Relaxed surfaces of MoPd2 (P63/mmc)

Miller indices refer to the conventional cell with roughly a = 2.8 Å, c = 13.6 Å. A slab's termination, or an adsorbate's site, needn't be the most stable one. Unless it was free, the lattice is the bulk crystal's, which may come from another functional.

A (0001) slab (2 Mo and 4 Pd atoms), relaxed in RPBE:
6
Lattice="2.8339 0 0 -1.417 2.4543 0 0 0 25.7502" pbc="T T F"
Pd 0 1.636 7.305
Mo 0 0 9.473
Pd 0 1.636 11.675
Pd 1.417 0.818 14.075
Mo 0 0 16.278
Pd 1.417 0.818 18.445

A (0001) slab with H added as an adsorbate (1 H, 8 Mo and 16 Pd atoms), relaxed in RPBE with the first 16 atoms held:
25
Lattice="5.6679 0 0 -2.8339 4.9085 0 0 0 25.7502" pbc="T T F"
Pd 0 1.636 6.055
Pd 2.834 1.636 6.055
Pd -1.417 4.09 6.055
Pd 1.417 4.09 6.055
Mo 0 0 8.223
Mo 2.834 0 8.223
Mo -1.417 2.454 8.223
Mo 1.417 2.454 8.223
Pd 0 1.636 10.425
Pd 2.834 1.636 10.425
Pd -1.417 4.09 10.425
Pd 1.417 4.09 10.425
Pd 1.417 0.818 12.825
Pd 4.251 0.818 12.825
Pd 0 3.272 12.825
Pd 2.834 3.272 12.825
Mo 0 0 15.025
Mo 2.834 0.011 14.996
Mo 1.426 2.449 14.996
Mo 4.242 2.449 14.996
Pd 0 3.272 17.149
Pd 1.434 0.828 17.231
Pd 4.234 0.828 17.231
Pd 2.834 3.252 17.231
H 0 0 17.99

A (0001) slab with H added as an adsorbate (1 H, 8 Mo and 16 Pd atoms), relaxed in RPBE with the first 16 atoms held:
25
Lattice="5.6679 0 0 -2.8339 4.9085 0 0 0 25.7502" pbc="T T F"
Pd 0 1.636 6.055
Pd 2.834 1.636 6.055
Pd -1.417 4.09 6.055
Pd 1.417 4.09 6.055
Mo 0 0 8.223
Mo 2.834 0 8.223
Mo -1.417 2.454 8.223
Mo 1.417 2.454 8.223
Pd 0 1.636 10.425
Pd 2.834 1.636 10.425
Pd -1.417 4.09 10.425
Pd 1.417 4.09 10.425
Pd 1.417 0.818 12.825
Pd 4.251 0.818 12.825
Pd 0 3.272 12.825
Pd 2.834 3.272 12.825
Mo 1.417 2.456 14.943
Mo -0.001 0.002 15.033
Mo 2.835 0.002 15.033
Mo -1.417 2.454 15.032
Pd 1.417 0.821 17.223
Pd 4.251 0.817 17.186
Pd 0 3.272 17.213
Pd 2.834 3.272 17.213
H -1.417 4.108 18.076

A (0001) slab with H added as an adsorbate (1 H, 8 Mo and 16 Pd atoms), relaxed in RPBE with the first 16 atoms held:
25
Lattice="5.6679 0 0 -2.8339 4.9085 0 0 0 25.7502" pbc="T T F"
Pd 0 1.636 6.055
Pd 2.834 1.636 6.055
Pd -1.417 4.09 6.055
Pd 1.417 4.09 6.055
Mo 0 0 8.223
Mo 2.834 0 8.223
Mo -1.417 2.454 8.223
Mo 1.417 2.454 8.223
Pd 0 1.636 10.425
Pd 2.834 1.636 10.425
Pd -1.417 4.09 10.425
Pd 1.417 4.09 10.425
Pd 1.417 0.818 12.825
Pd 4.251 0.818 12.825
Pd 0 3.272 12.825
Pd 2.834 3.272 12.825
Mo 0.002 0.002 15.007
Mo 2.833 0 15.008
Mo -1.417 2.454 15.032
Mo 1.416 2.453 15.008
Pd 1.421 0.818 17.194
Pd 4.252 0.817 17.187
Pd 0.001 3.273 17.187
Pd 2.833 3.273 17.187
H 1.453 0.819 18.806

A (0001) slab with OH added as an adsorbate (1 H, 8 Mo, 1 O and 16 Pd atoms), relaxed in RPBE with the first 16 atoms held:
26
Lattice="5.6679 0 0 -2.8339 4.9085 0 0 0 25.7502" pbc="T T F"
Pd 0 1.636 6.055
Pd 2.834 1.636 6.055
Pd -1.417 4.09 6.055
Pd 1.417 4.09 6.055
Mo 0 0 8.223
Mo 2.834 0 8.223
Mo -1.417 2.454 8.223
Mo 1.417 2.454 8.223
Pd 0 1.636 10.425
Pd 2.834 1.636 10.425
Pd -1.417 4.09 10.425
Pd 1.417 4.09 10.425
Pd 1.417 0.818 12.825
Pd 4.251 0.818 12.825
Pd 0 3.272 12.825
Pd 2.834 3.272 12.825
Mo 1.424 2.458 15.012
Mo 4.244 2.458 15.012
Mo 2.834 4.9 15.012
Mo 2.834 0 15.066
Pd 1.407 0.824 17.181
Pd 4.261 0.824 17.181
Pd 0 3.26 17.181
Pd 2.834 3.272 17.155
O 0 1.636 18.858
H 0 1.636 19.829

A (0001) slab with OH added as an adsorbate (1 H, 8 Mo, 1 O and 16 Pd atoms), relaxed in RPBE with the first 16 atoms held:
26
Lattice="5.6679 0 0 -2.8339 4.9085 0 0 0 25.7502" pbc="T T F"
Pd 0 1.636 6.055
Pd 2.834 1.636 6.055
Pd -1.417 4.09 6.055
Pd 1.417 4.09 6.055
Mo 0 0 8.223
Mo 2.834 0 8.223
Mo -1.417 2.454 8.223
Mo 1.417 2.454 8.223
Pd 0 1.636 10.425
Pd 2.834 1.636 10.425
Pd -1.417 4.09 10.425
Pd 1.417 4.09 10.425
Pd 1.417 0.818 12.825
Pd 4.251 0.818 12.825
Pd 0 3.272 12.825
Pd 2.834 3.272 12.825
Mo 2.834 0.032 15.045
Mo 1.419 2.453 15.017
Mo 4.248 2.453 15.017
Mo 2.834 4.894 15.012
Pd 0 3.291 17.15
Pd 1.378 0.816 17.191
Pd 4.29 0.816 17.191
Pd 2.834 3.252 17.155
O 0 0.664 18.977
H 0 1.412 19.6

A (0001) slab with OH added as an adsorbate (1 H, 8 Mo, 1 O and 16 Pd atoms), relaxed in RPBE with the first 16 atoms held:
26
Lattice="5.6679 0 0 -2.8339 4.9085 0 0 0 25.7502" pbc="T T F"
Pd 0 1.636 6.055
Pd 2.834 1.636 6.055
Pd -1.417 4.09 6.055
Pd 1.417 4.09 6.055
Mo 0 0 8.223
Mo 2.834 0 8.223
Mo -1.417 2.454 8.223
Mo 1.417 2.454 8.223
Pd 0 1.636 10.425
Pd 2.834 1.636 10.425
Pd -1.417 4.09 10.425
Pd 1.417 4.09 10.425
Pd 1.417 0.818 12.825
Pd 4.251 0.818 12.825
Pd 0 3.272 12.825
Pd 2.834 3.272 12.825
Mo 2.833 0.019 15.032
Mo 1.429 2.448 15.03
Mo 4.236 2.446 15.031
Mo -2.833 4.907 15.002
Pd 1.398 0.81 17.177
Pd 4.273 0.806 17.176
Pd -0.002 3.275 17.151
Pd 2.832 3.29 17.176
O -0.021 0.036 18.858
H 5.59 0.122 19.825
